Relaxed point defects in SiZn2AlPSe4 (I-4)

Each is one defect in a periodic cell, named by the atoms that it adds and removes. Nearby atoms may have rearranged, and its site needn't be the most stable one. Unless it was free, the lattice is the bulk crystal's, which may come from another functional.

Zn in place of one P atom (Al16P15Se64Si16Zn33, charge -1), relaxed in r2SCAN:
144
Lattice="10.8384 0 0 0 10.8384 0 2.7096 2.7096 27.6397" pbc="T T T"
Zn 8.174 2.682 0.029
Si 5.415 5.378 0.035
Si 10.834 5.351 0.057
Zn 2.877 2.401 0.289
P 9.459 9.387 1.204
P 4.191 9.46 1.237
P 6.707 1.362 1.309
P 1.259 6.779 1.306
P 6.649 6.788 1.304
Zn 1.001 1.25 1.435
P 4.18 4.038 1.365
P 9.505 4.098 1.379
Zn 3.115 0.466 2.178
Si 10.832 8.212 2.515
Zn 2.677 5.406 2.608
Zn 8.149 5.544 2.593
Si 5.402 8.152 2.587
Zn 8.184 10.848 2.562
Si 5.511 2.764 2.653
Si 10.764 2.781 2.736
Se 1.378 9.713 3.606
Se 3.955 7.043 4.004
Se 9.477 7.111 4.022
Se 6.82 9.293 3.995
Se 4.105 1.644 4.078
Se 9.272 1.613 4.13
Se 1.36 3.973 4.134
Se 6.874 3.988 4.055
Zn 10.801 10.909 5.24
Zn 5.385 5.503 5.292
Zn 10.846 5.556 5.331
Zn 5.454 10.852 5.304
Se 1.415 1.438 6.742
Se 6.842 1.448 6.779
Se 3.998 4.07 6.769
Se 9.424 4.098 6.765
Se 1.441 6.94 6.775
Se 6.836 6.88 6.765
Se 3.998 9.476 6.755
Se 9.44 9.475 6.758
Al 5.415 2.754 8.207
Al 10.845 2.764 8.178
Al 2.712 5.486 8.199
Al 8.121 5.471 8.212
Al 5.419 8.186 8.204
Al 10.841 8.193 8.227
Al 2.703 10.882 8.194
Al 8.151 10.885 8.2
Se 1.291 4.195 9.647
Se 4.124 1.312 9.656
Se 9.569 1.327 9.652
Se 6.702 4.189 9.668
Se 4.14 6.742 9.665
Se 9.55 6.74 9.669
Se 1.291 9.626 9.682
Se 6.72 9.616 9.658
Zn 2.696 2.741 11.039
Zn 8.124 2.74 11.04
Zn 2.704 8.164 11.05
Zn 8.117 8.164 11.052
Se 6.614 1.355 12.409
Se 12.027 1.358 12.413
Se 4.222 4.083 12.427
Se 9.646 4.084 12.427
Se 6.611 6.774 12.415
Se 12.033 6.776 12.413
Se 4.228 9.507 12.432
Se 9.643 9.507 12.433
Si 5.416 2.707 13.825
Si 10.835 2.71 13.832
Zn 2.701 5.427 13.82
Zn 8.122 5.425 13.817
Si 5.417 8.128 13.831
Si 10.835 8.128 13.83
Zn 2.698 10.848 13.817
Zn 8.12 10.853 13.823
Se 4.044 1.514 15.233
Se 9.464 1.517 15.241
Se 6.794 3.892 15.229
Se 12.212 3.896 15.236
Se 4.044 6.935 15.237
Se 9.462 6.934 15.235
Se 6.795 9.314 15.234
Se 12.214 9.313 15.232
Zn 5.404 5.39 16.582
Zn 10.817 5.392 16.587
Zn 5.396 10.807 16.583
Zn 10.819 10.806 16.587
Se 3.976 3.963 17.981
Se 9.397 3.969 18.001
Se 6.835 6.794 17.997
Se 12.25 6.8 17.996
Se 3.976 9.386 18
Se 9.401 9.382 18.002
Se 6.836 12.207 17.99
Se 12.252 12.205 18.005
Al 5.402 2.665 19.44
Al 2.696 5.373 19.438
Al 10.823 2.668 19.456
Al 8.115 5.379 19.457
Al 5.407 8.088 19.454
Al 10.826 8.087 19.464
Al 2.695 10.791 19.463
Al 8.108 10.788 19.453
Se 6.689 4.093 20.884
Se 12.121 4.104 20.888
Se 4.126 6.633 20.881
Se 9.527 6.659 20.906
Se 6.7 9.506 20.909
Se 12.132 9.5 20.915
Se 4.115 12.077 20.893
Se 9.526 12.066 20.889
Zn 8.076 2.634 22.322
Zn 2.701 2.675 22.333
Zn 2.694 8.023 22.334
Zn 8.101 8.067 22.371
Se 9.636 4.046 23.562
Se 4.251 4.06 23.641
Se 9.669 9.456 23.648
Se 6.545 12.063 23.615
Se 11.997 12.088 23.585
Se 6.579 6.644 23.674
Se 12.005 6.643 23.665
Se 4.257 9.334 23.692
Si 5.396 2.629 25.045
Si 10.81 2.661 24.975
Zn 2.697 10.733 25.018
Zn 2.719 5.344 25.141
Zn 8.151 5.348 25.072
Si 10.831 8.05 25.066
Zn 8.08 10.754 25.071
Si 5.396 7.958 25.161
P 6.792 3.896 26.311
P 12.115 3.9 26.296
P 12.19 9.313 26.336
P 4.032 12.171 26.271
P 9.497 12.212 26.276
P 9.49 6.799 26.374
P 6.73 9.32 26.377
P 4.112 6.653 26.548
Zn 10.791 10.738 27.579
Zn 5.392 10.826 27.631
Si 13.472 13.443 27.559
Si 8.194 13.5 27.598

Zn in place of one P atom (Al16P15Se64Si16Zn33, charge +2, atomic moments summing to 0.6 μB), relaxed in r2SCAN:
144
Lattice="10.8384 0 0 0 10.8384 0 2.7096 2.7096 27.6397" pbc="T T T"
Zn 8.17 2.673 0.015
Si 10.831 5.392 0.007
P 4.24 9.341 1.196
P 9.475 9.39 1.204
P 6.687 1.35 1.299
P 9.595 4.038 1.331
P 6.71 6.715 1.304
P 1.285 6.766 1.279
P 4.154 4.057 1.36
Zn 0.8 0.776 1.904
Si 10.79 8.104 2.488
Si 5.461 2.716 2.618
Zn 2.708 5.449 2.62
Zn 8.165 5.412 2.603
Si 5.474 8.069 2.597
Zn 8.131 10.814 2.553
Si 10.876 2.862 2.758
Zn 3.348 10.574 2.852
Se 1.224 9.719 3.677
Se 9.361 1.622 4.024
Se 6.807 3.914 4.038
Se 3.986 7.044 4.01
Se 9.464 7.037 4.007
Se 6.811 9.308 4.005
Se 4.016 1.62 4.074
Se 1.419 4.008 4.154
Zn 5.394 5.498 5.385
Zn 10.827 5.542 5.447
Zn 5.457 10.853 5.441
Zn 10.734 11.023 5.517
Se 1.451 1.5 6.783
Se 6.869 1.472 6.766
Se 3.984 4.062 6.763
Se 9.401 4.065 6.762
Se 6.853 6.891 6.755
Se 1.446 6.953 6.767
Se 3.969 9.462 6.761
Se 9.393 9.46 6.759
Al 5.415 2.766 8.229
Al 10.833 2.789 8.245
Al 2.708 5.491 8.223
Al 8.115 5.471 8.231
Al 5.416 8.175 8.227
Al 2.71 10.883 8.242
Al 8.123 10.883 8.242
Al 10.836 8.194 8.253
Se 4.135 1.324 9.661
Se 9.55 1.328 9.66
Se 1.294 4.214 9.668
Se 6.707 4.185 9.668
Se 4.133 6.745 9.666
Se 9.541 6.745 9.662
Se 1.287 9.623 9.684
Se 6.703 9.603 9.668
Zn 2.701 2.747 11.09
Zn 8.118 2.742 11.102
Zn 2.702 8.163 11.102
Zn 8.117 8.162 11.106
Se 6.596 1.355 12.411
Se 12.018 1.362 12.407
Se 4.229 4.101 12.425
Se 9.649 4.103 12.425
Se 6.595 6.774 12.413
Se 12.016 6.777 12.411
Se 4.231 9.523 12.429
Se 9.649 9.523 12.427
Si 5.413 2.72 13.835
Si 10.833 2.723 13.834
Zn 2.699 5.443 13.82
Zn 8.118 5.442 13.821
Si 5.413 8.14 13.837
Si 10.833 8.141 13.835
Zn 2.697 10.864 13.82
Zn 8.116 10.862 13.822
Se 4.04 1.528 15.238
Se 9.459 1.529 15.237
Se 6.795 3.906 15.233
Se 12.214 3.907 15.232
Se 4.037 6.948 15.239
Se 9.458 6.948 15.237
Se 6.796 9.326 15.234
Se 12.214 9.328 15.231
Zn 5.399 5.405 16.574
Zn 10.82 5.406 16.574
Zn 5.4 10.823 16.576
Zn 10.819 10.825 16.576
Se 3.975 3.972 17.987
Se 9.395 3.976 17.989
Se 6.845 6.813 17.988
Se 12.263 6.814 17.989
Se 3.976 9.392 17.992
Se 9.396 9.394 17.992
Se 6.847 12.227 17.992
Se 12.265 12.229 17.993
Al 5.411 2.681 19.424
Al 10.827 2.682 19.426
Al 2.697 5.388 19.425
Al 8.118 5.391 19.429
Al 5.411 8.1 19.428
Al 10.83 8.103 19.43
Al 2.699 10.805 19.432
Al 8.12 10.807 19.434
Se 6.692 4.121 20.888
Se 12.105 4.126 20.89
Se 4.137 6.642 20.884
Se 9.551 6.654 20.888
Se 6.695 9.536 20.896
Se 12.12 9.533 20.901
Se 4.133 12.072 20.887
Se 9.553 12.074 20.892
Zn 2.701 2.679 22.225
Zn 8.114 2.669 22.239
Zn 2.689 8.054 22.242
Zn 8.113 8.079 22.248
Se 4.246 4.062 23.614
Se 9.636 4.064 23.631
Se 6.595 6.663 23.637
Se 11.991 6.672 23.625
Se 4.258 9.426 23.613
Se 9.667 9.462 23.626
Se 6.579 12.104 23.601
Se 12.005 12.118 23.601
Si 5.387 2.637 24.986
Si 10.823 2.662 24.995
Zn 2.685 5.344 25.029
Si 5.413 8.043 25.027
Si 10.817 8.057 25.024
Zn 2.677 10.723 24.969
Zn 8.104 10.773 25.015
Zn 8.113 5.358 25.076
P 4.062 12.156 26.249
P 12.169 3.917 26.326
P 6.759 9.327 26.324
P 12.171 9.337 26.321
P 9.48 12.231 26.293
P 6.715 3.882 26.363
P 4.036 6.784 26.354
P 9.497 6.79 26.364
Zn 5.619 5.544 27.498
Si 13.503 13.377 27.509
Si 8.134 8.087 27.634
Zn 10.76 10.74 27.559
Zn 5.403 10.777 27.57
Si 8.171 13.513 27.61

Zn in place of one Al atom (Al15P16Se64Si16Zn33, charge -1), relaxed in r2SCAN:
144
Lattice="10.8384 0 0 0 10.8384 0 2.7096 2.7096 27.6397" pbc="T T T"
Si 0.002 0.004 0.008
Si 5.421 0.001 0.011
Zn 2.71 2.713 0.004
Zn 8.129 2.714 0.003
Si 5.418 5.42 0.01
Si 10.837 5.418 0.011
Zn 2.711 8.134 0.003
Zn 8.13 8.131 0.003
P 1.267 1.377 1.297
P 6.688 1.374 1.296
P 4.152 4.049 1.296
P 9.573 4.044 1.299
P 1.268 6.793 1.291
P 6.687 6.793 1.296
P 4.154 9.468 1.298
P 9.575 9.469 1.291
Si 5.421 2.713 2.605
Si 10.842 2.713 2.616
Zn 2.704 5.419 2.567
Zn 8.134 5.423 2.566
Si 5.422 8.131 2.607
Si 10.839 8.13 2.6
Zn 2.708 10.841 2.567
Zn 8.139 10.844 2.565
Se 9.446 1.537 4.005
Se 4.01 1.558 3.999
Se 1.394 3.89 4.01
Se 6.835 3.865 3.999
Se 4.015 6.967 3.997
Se 9.433 6.979 3.994
Se 1.403 9.287 3.993
Se 6.828 9.296 3.998
Zn 5.427 5.419 5.327
Zn 5.418 10.844 5.329
Zn 10.794 5.418 5.376
Zn 10.879 10.853 5.374
Se 1.49 1.405 6.696
Se 6.851 1.403 6.746
Se 3.997 4.019 6.748
Se 9.355 4.014 6.697
Se 1.435 6.829 6.747
Se 6.842 6.84 6.736
Se 4 9.417 6.734
Se 9.407 9.43 6.747
Al 5.421 2.707 8.19
Zn 10.846 2.714 8.179
Al 2.701 5.409 8.227
Al 8.146 5.406 8.159
Al 5.42 8.129 8.185
Al 10.839 8.129 8.187
Al 2.701 10.852 8.158
Al 8.147 10.853 8.227
Se 4.135 1.266 9.636
Se 6.711 4.149 9.632
Se 4.161 6.69 9.643
Se 9.551 6.689 9.635
Se 1.294 9.567 9.632
Se 6.686 9.567 9.64
Se 9.55 1.222 9.68
Se 1.298 4.203 9.681
Zn 2.702 2.744 10.98
Zn 8.14 2.67 10.984
Zn 2.718 8.122 11.002
Zn 8.131 8.14 11.001
Se 6.609 1.35 12.42
Se 12.047 1.358 12.405
Se 4.23 4.067 12.418
Se 9.633 4.061 12.404
Se 6.629 6.771 12.413
Se 12.035 6.768 12.405
Se 4.217 9.491 12.415
Se 9.649 9.493 12.408
Si 5.419 2.709 13.824
Si 10.84 2.71 13.804
Zn 2.709 5.415 13.799
Zn 8.134 5.405 13.806
Si 5.42 8.128 13.812
Si 10.84 8.127 13.813
Zn 8.13 10.838 13.8
Zn 2.707 10.852 13.807
Se 4.042 1.523 15.243
Se 9.467 1.519 15.224
Se 6.796 3.896 15.241
Se 12.213 3.897 15.226
Se 4.045 6.939 15.227
Se 9.463 6.938 15.228
Se 6.794 9.315 15.228
Se 12.215 9.319 15.228
Zn 5.419 5.42 16.565
Zn 10.839 5.417 16.56
Zn 5.42 10.836 16.564
Zn 10.839 10.839 16.561
Se 3.992 4.007 18.002
Se 9.414 4.007 18.002
Se 6.846 6.832 18.002
Se 12.263 6.828 18
Se 3.994 9.424 18.001
Se 9.413 9.426 18
Se 6.846 12.247 18.002
Se 12.265 12.249 18
Al 5.419 2.709 19.446
Al 10.839 2.709 19.448
Al 2.71 5.419 19.448
Al 8.129 5.418 19.446
Al 5.419 8.128 19.449
Al 10.839 8.129 19.446
Al 2.71 10.837 19.446
Al 8.13 10.836 19.448
Se 6.71 4.142 20.9
Se 12.129 4.142 20.901
Se 4.129 6.694 20.901
Se 9.549 6.694 20.898
Se 6.71 9.562 20.901
Se 12.129 9.561 20.9
Se 4.129 12.112 20.899
Se 9.548 12.113 20.9
Zn 2.707 2.703 22.315
Zn 8.125 2.704 22.317
Zn 2.706 8.124 22.316
Zn 8.126 8.123 22.315
Se 4.25 4.105 23.635
Se 9.67 4.102 23.638
Se 6.583 6.732 23.638
Se 12.002 6.73 23.638
Se 4.251 9.522 23.638
Se 9.669 9.52 23.638
Se 12 12.15 23.638
Se 6.581 12.151 23.641
Si 5.415 2.712 25.051
Si 10.836 2.708 25.052
Zn 2.707 5.417 25.077
Zn 8.125 5.415 25.076
Si 5.416 8.127 25.052
Si 10.837 8.127 25.051
Zn 2.705 10.835 25.076
Zn 8.126 10.835 25.076
P 12.177 3.979 26.349
P 4.075 6.859 26.349
P 9.493 6.859 26.347
P 6.758 9.397 26.349
P 12.178 9.395 26.349
P 4.076 12.279 26.346
P 9.495 12.277 26.348
P 6.759 3.976 26.35

Zn in place of one Si atom (Al16P16Se64Si15Zn33, charge -2), relaxed in r2SCAN:
144
Lattice="10.8384 0 0 0 10.8384 0 2.7096 2.7096 27.6397" pbc="T T T"
Si 0 0 0.003
Si 5.418 0.002 0.003
Zn 2.71 2.712 0.001
Zn 8.128 2.712 0.002
Si 5.419 5.418 0.004
Si 10.838 5.42 0.006
Zn 2.709 8.131 0.002
Zn 8.129 8.132 0.001
P 1.268 1.371 1.293
P 6.685 1.372 1.297
P 4.153 4.049 1.297
P 9.571 4.05 1.295
P 1.266 6.792 1.297
P 6.687 6.79 1.293
P 4.152 9.47 1.294
P 9.573 9.468 1.297
Si 5.42 2.712 2.603
Si 10.84 2.711 2.597
Zn 2.711 5.421 2.564
Zn 8.132 5.424 2.563
Si 5.42 8.13 2.595
Si 10.839 8.131 2.604
Zn 2.711 10.841 2.563
Zn 8.132 10.843 2.564
Se 4.016 1.547 3.997
Se 9.436 1.554 3.995
Se 1.407 3.867 3.995
Se 6.828 3.875 3.995
Se 4.014 6.975 3.992
Se 9.439 6.966 4.001
Se 1.404 9.295 3.999
Se 6.828 9.285 3.991
Zn 5.422 5.429 5.33
Zn 10.843 5.412 5.341
Zn 5.423 10.83 5.33
Zn 10.838 10.847 5.343
Se 1.423 1.414 6.744
Se 6.863 1.403 6.7
Se 3.98 4.015 6.699
Se 9.419 4.003 6.742
Se 1.436 6.825 6.724
Se 6.85 6.835 6.729
Se 3.991 9.421 6.727
Se 9.405 9.43 6.723
Al 5.419 2.707 8.148
Al 10.839 2.709 8.233
Al 2.71 5.408 8.199
Al 8.127 5.415 8.202
Al 5.419 8.129 8.199
Al 10.838 8.127 8.18
Al 2.715 10.839 8.203
Al 8.132 10.847 8.199
Se 4.165 1.278 9.589
Se 9.51 1.297 9.643
Se 1.333 4.117 9.643
Se 6.677 4.137 9.587
Se 4.113 6.713 9.63
Se 9.555 6.702 9.619
Se 6.729 9.542 9.63
Se 1.284 9.552 9.617
Zn 2.73 2.626 11.132
Zn 8.105 2.778 11.129
Zn 2.694 8.142 11.102
Zn 8.141 8.107 11.103
Se 1.242 1.228 12.295
Se 9.594 4.174 12.295
Se 6.608 1.325 12.423
Se 4.229 4.08 12.423
Se 6.592 6.76 12.413
Se 12.037 6.752 12.42
Se 4.244 9.49 12.411
Se 9.64 9.499 12.419
Zn 8.165 5.382 13.743
Zn 2.675 10.868 13.744
Si 5.423 2.707 13.82
Zn 10.832 2.697 13.819
Si 5.42 8.127 13.821
Si 10.838 8.125 13.822
Zn 2.674 5.373 13.889
Zn 8.168 10.874 13.89
Se 4.037 1.518 15.218
Se 6.802 3.899 15.223
Se 9.458 6.938 15.22
Se 4.042 6.958 15.224
Se 6.802 9.29 15.226
Se 12.218 9.311 15.219
Se 12.326 3.93 15.344
Se 9.351 12.314 15.35
Zn 5.409 5.411 16.52
Zn 10.926 5.431 16.486
Zn 5.437 10.847 16.51
Zn 10.756 10.815 16.49
Se 4.006 4.002 18.018
Se 9.436 4.045 17.993
Se 6.832 6.815 18.011
Se 4.013 9.445 18.007
Se 6.83 12.248 18.022
Se 12.243 12.208 17.992
Se 12.261 6.863 18.05
Se 9.413 9.385 18.051
Al 10.839 2.706 19.401
Al 2.71 5.42 19.435
Al 8.14 5.413 19.44
Al 5.417 8.127 19.44
Al 2.697 10.838 19.439
Al 8.131 10.83 19.436
Al 5.418 2.709 19.458
Al 10.839 8.126 19.49
Se 12.114 4.144 20.89
Se 6.711 4.152 20.916
Se 4.142 6.68 20.911
Se 9.549 6.671 20.938
Se 6.694 9.572 20.909
Se 12.129 9.581 20.94
Se 4.128 12.098 20.913
Se 9.562 12.107 20.891
Zn 2.693 2.703 22.256
Zn 8.136 2.698 22.26
Zn 2.717 8.121 22.273
Zn 8.114 8.123 22.268
Se 4.236 4.093 23.637
Se 9.664 4.096 23.645
Se 6.585 6.734 23.649
Se 12.011 6.735 23.646
Se 4.247 9.518 23.649
Se 9.658 9.515 23.642
Se 6.592 12.158 23.643
Se 12.005 12.154 23.646
Si 5.415 2.71 25.042
Si 10.836 2.708 25.048
Si 5.417 8.127 25.05
Si 10.836 8.129 25.043
Zn 2.708 5.414 25.074
Zn 8.127 5.416 25.075
Zn 2.706 10.837 25.075
Zn 8.125 10.836 25.074
P 6.755 3.977 26.35
P 12.176 3.977 26.353
P 4.076 6.86 26.353
P 9.498 6.86 26.35
P 6.757 9.396 26.353
P 12.175 9.395 26.352
P 4.079 12.279 26.35
P 9.496 12.279 26.352

Al in place of one Se atom (Al17P16Se63Si16Zn32, charge +1), relaxed in r2SCAN:
144
Lattice="10.8384 0 0 0 10.8384 0 2.7096 2.7096 27.6397" pbc="T T T"
Zn 2.726 2.709 0.006
Zn 8.145 2.711 0.006
Si 0.013 5.417 0.009
Si 5.432 5.413 0.011
Zn 2.726 8.13 0.006
Zn 8.144 8.129 0.006
Si 0.015 10.831 0.013
Si 5.432 10.836 0.011
P 1.288 1.364 1.309
P 6.702 1.371 1.306
P 4.171 4.04 1.313
P 9.589 4.045 1.31
P 1.283 6.788 1.307
P 6.704 6.786 1.306
P 4.169 9.463 1.312
P 9.59 9.459 1.315
Si 5.446 2.707 2.616
Si 10.862 2.706 2.605
Zn 2.728 5.416 2.563
Zn 8.151 5.421 2.571
Si 5.443 8.125 2.609
Si 10.86 8.119 2.617
Zn 2.735 10.836 2.578
Zn 8.148 10.84 2.562
Se 4.057 1.536 4.04
Se 9.45 1.553 4.022
Se 1.451 3.841 4.016
Se 6.857 3.866 4.029
Se 4.032 6.964 4.019
Se 9.47 6.95 4.045
Se 1.441 9.268 4.031
Se 6.875 9.268 4.015
Zn 5.444 5.42 5.308
Zn 10.895 5.388 5.309
Zn 5.502 10.836 5.311
Zn 10.881 10.848 5.277
Se 4.048 9.395 6.717
Se 1.451 1.395 6.781
Se 6.978 1.383 6.795
Se 4.039 3.97 6.759
Se 9.497 3.978 6.826
Se 1.489 6.731 6.835
Se 6.907 6.814 6.753
Se 9.502 9.429 6.801
Al 5.486 2.681 8.177
Al 8.174 5.407 8.217
Al 5.466 8.11 8.176
Al 10.901 8.081 8.214
Al 2.783 10.809 8.162
Al 10.956 2.728 8.268
Al 2.791 5.322 8.287
Al 8.233 10.796 8.265
Se 4.247 1.175 9.6
Se 6.7 4.159 9.635
Se 4.203 6.679 9.662
Se 9.615 6.667 9.692
Se 1.354 9.553 9.654
Se 6.757 9.564 9.659
Se 9.654 1.338 9.842
Se 1.429 3.992 9.809
Zn 2.772 8.096 11.039
Zn 8.165 8.129 10.986
Zn 8.06 2.816 11.113
Zn 2.743 2.26 11.193
Al 11.322 11.71 12.085
Se 4.318 9.483 12.299
Se 6.591 1.38 12.421
Se 4.11 3.98 12.351
Se 9.52 4.201 12.431
Se 6.66 6.81 12.418
Se 12.023 6.82 12.396
Se 9.688 9.689 12.442
Zn 2.791 11.075 13.344
Si 10.519 2.611 13.754
Si 5.4 2.77 13.818
Zn 2.614 5.328 13.79
Si 5.375 8.129 13.802
Si 10.945 8.231 13.825
Zn 8.114 5.53 13.884
Zn 8 10.902 13.944
Se 12.264 9.677 14.996
Se 3.987 1.52 15.106
Se 12.073 3.763 15.093
Se 6.724 3.995 15.231
Se 3.949 6.933 15.151
Se 9.554 7.074 15.221
Se 6.713 9.296 15.25
Se 9.219 1.584 15.378
Zn 10.854 5.373 16.53
Zn 5.323 5.482 16.604
Zn 5.322 10.853 16.58
Zn 10.763 10.932 16.577
Se 12.247 6.835 17.942
Se 3.939 4.009 17.973
Se 9.382 4.039 17.977
Se 6.809 6.864 17.973
Se 3.926 9.427 17.985
Se 9.399 9.441 17.961
Se 6.777 12.26 17.976
Se 12.238 12.289 17.981
Al 5.376 2.728 19.444
Al 10.814 2.747 19.442
Al 2.681 5.439 19.432
Al 8.089 5.443 19.433
Al 10.821 8.133 19.417
Al 5.386 8.159 19.439
Al 2.663 10.856 19.442
Al 8.102 10.855 19.417
Se 6.692 4.146 20.885
Se 12.112 4.167 20.897
Se 4.109 6.707 20.879
Se 9.522 6.713 20.869
Se 6.7 9.576 20.88
Se 12.103 9.554 20.885
Se 4.098 12.119 20.887
Se 9.522 12.133 20.866
Zn 2.699 2.721 22.318
Zn 8.119 2.713 22.319
Zn 2.7 8.132 22.32
Zn 8.119 8.14 22.316
Se 4.257 4.108 23.639
Se 9.673 4.104 23.644
Se 6.584 6.733 23.636
Se 12.001 6.731 23.641
Se 4.254 9.524 23.642
Se 9.675 9.527 23.638
Se 6.583 12.15 23.639
Se 12.003 12.153 23.636
Si 5.42 2.709 25.05
Si 10.841 2.706 25.053
Zn 2.71 5.416 25.074
Zn 8.128 5.418 25.074
Si 5.421 8.126 25.051
Si 10.838 8.129 25.051
Zn 2.709 10.838 25.075
Zn 8.129 10.835 25.074
P 6.767 3.973 26.354
P 12.188 3.973 26.357
P 4.085 6.852 26.355
P 9.505 6.853 26.354
P 6.768 9.392 26.356
P 12.186 9.393 26.354
P 4.087 12.272 26.354
P 9.503 12.272 26.355

Al in place of one Se atom (Al17P16Se63Si16Zn32, charge +3), loosely relaxed in r2SCAN:
144
Lattice="10.8384 0 0 0 10.8384 0 2.7096 2.7096 27.6397" pbc="T T T"
Zn 8.235 2.705 0.065
P 1.321 1.322 1.29
P 6.699 1.368 1.303
P 4.165 4.039 1.251
P 1.266 6.79 1.296
P 6.729 6.762 1.295
P 4.215 9.429 1.254
P 9.584 9.475 1.289
P 9.757 3.993 1.433
Zn 2.997 5.706 2.328
Zn 2.674 10.687 2.447
Si 5.467 2.765 2.537
Zn 8.18 5.358 2.502
Zn 8.163 10.855 2.55
Si 10.849 8.143 2.579
Si 5.495 8.15 2.571
Si 11.044 2.609 2.755
Se 4.009 1.469 3.934
Se 9.387 6.996 3.948
Se 9.453 1.547 4.048
Se 6.832 3.855 4.008
Se 4.042 7.047 4.015
Se 1.414 9.255 4.023
Se 6.842 9.339 4.015
Al 2.176 2.795 4.847
Zn 5.434 5.452 5.214
Zn 10.711 10.701 5.247
Zn 5.452 10.77 5.42
Zn 10.492 5.871 5.715
Se 3.803 4.053 6.561
Se 1.296 1.391 6.697
Se 6.818 1.45 6.705
Se 9.337 4.042 6.703
Se 6.772 6.821 6.728
Se 3.943 9.417 6.73
Se 1.414 6.993 6.788
Se 9.336 9.417 6.78
Al 5.354 2.692 8.143
Al 10.725 2.798 8.236
Al 2.595 5.477 8.211
Al 8.044 5.456 8.224
Al 5.38 8.127 8.217
Al 2.74 10.824 8.222
Al 8.061 10.863 8.218
Al 10.767 8.215 8.301
Se 4.069 1.345 9.609
Se 9.483 1.327 9.629
Se 6.603 4.143 9.582
Se 1.245 4.153 9.628
Se 4.068 6.688 9.623
Se 6.652 9.574 9.642
Se 9.482 6.713 9.66
Se 1.27 9.648 9.672
Zn 8.047 2.744 11.128
Zn 2.682 8.148 11.135
Zn 8.075 8.156 11.138
Zn 2.661 2.741 11.162
Se 6.551 1.342 12.401
Se 11.973 1.347 12.397
Se 4.208 4.107 12.407
Se 9.61 4.101 12.393
Se 6.557 6.762 12.401
Se 11.981 6.77 12.392
Se 4.209 9.521 12.408
Se 9.623 9.523 12.401
Si 5.383 2.722 13.84
Si 10.794 2.725 13.831
Zn 2.675 5.446 13.819
Zn 8.092 5.437 13.82
Si 5.387 8.139 13.838
Si 10.803 8.144 13.831
Zn 2.671 10.853 13.82
Zn 8.092 10.854 13.82
Se 4.007 1.529 15.223
Se 9.426 1.532 15.221
Se 6.766 3.91 15.22
Se 12.181 3.914 15.207
Se 4.01 6.952 15.227
Se 9.432 6.951 15.22
Se 6.767 9.329 15.22
Se 12.184 9.329 15.218
Zn 5.398 5.437 16.595
Zn 10.82 5.439 16.592
Zn 5.401 10.857 16.594
Zn 10.817 10.858 16.591
Se 3.983 4.002 17.986
Se 9.404 4.004 17.984
Se 6.852 6.843 17.98
Se 12.275 6.84 17.981
Se 3.986 9.423 17.987
Se 9.404 9.423 17.985
Se 6.854 12.26 17.984
Se 12.271 12.26 17.979
Al 5.424 2.715 19.433
Al 10.844 2.716 19.432
Al 2.712 5.421 19.436
Al 8.129 5.424 19.432
Al 5.426 8.135 19.435
Al 10.846 8.135 19.431
Al 2.709 10.841 19.433
Al 8.131 10.841 19.437
Se 12.128 4.149 20.895
Se 6.709 4.153 20.893
Se 4.153 6.68 20.888
Se 9.573 6.68 20.882
Se 6.716 9.566 20.899
Se 12.128 9.571 20.896
Se 4.15 12.098 20.884
Se 9.571 12.102 20.887
Zn 2.719 2.692 22.247
Zn 8.142 2.703 22.248
Zn 2.722 8.116 22.248
Zn 8.156 8.118 22.252
Se 4.269 4.09 23.616
Se 9.693 4.091 23.632
Se 6.643 6.715 23.646
Se 12.033 6.717 23.624
Se 4.275 9.502 23.628
Se 9.709 9.499 23.64
Se 6.61 12.143 23.621
Se 12.039 12.137 23.645
Si 5.442 2.701 25.006
Si 10.866 2.703 25.022
Zn 2.736 5.403 25.031
Si 5.449 8.107 25.012
Si 10.886 8.111 25.029
Zn 8.167 10.839 25.023
Zn 8.192 5.414 25.074
Zn 2.739 10.809 25.056
P 6.791 3.967 26.323
P 12.207 3.979 26.346
P 4.114 6.833 26.333
P 6.795 9.388 26.315
P 4.109 12.268 26.338
P 9.534 12.267 26.338
P 9.587 6.835 26.387
P 12.22 9.365 26.367
Si 8.16 2.706 27.596
Zn 5.432 5.378 27.596
Si 2.758 8.081 27.636
Si 8.177 8.133 27.588
Zn 5.451 10.818 27.593
Zn 10.87 10.821 27.618
Si 2.726 13.532 27.609
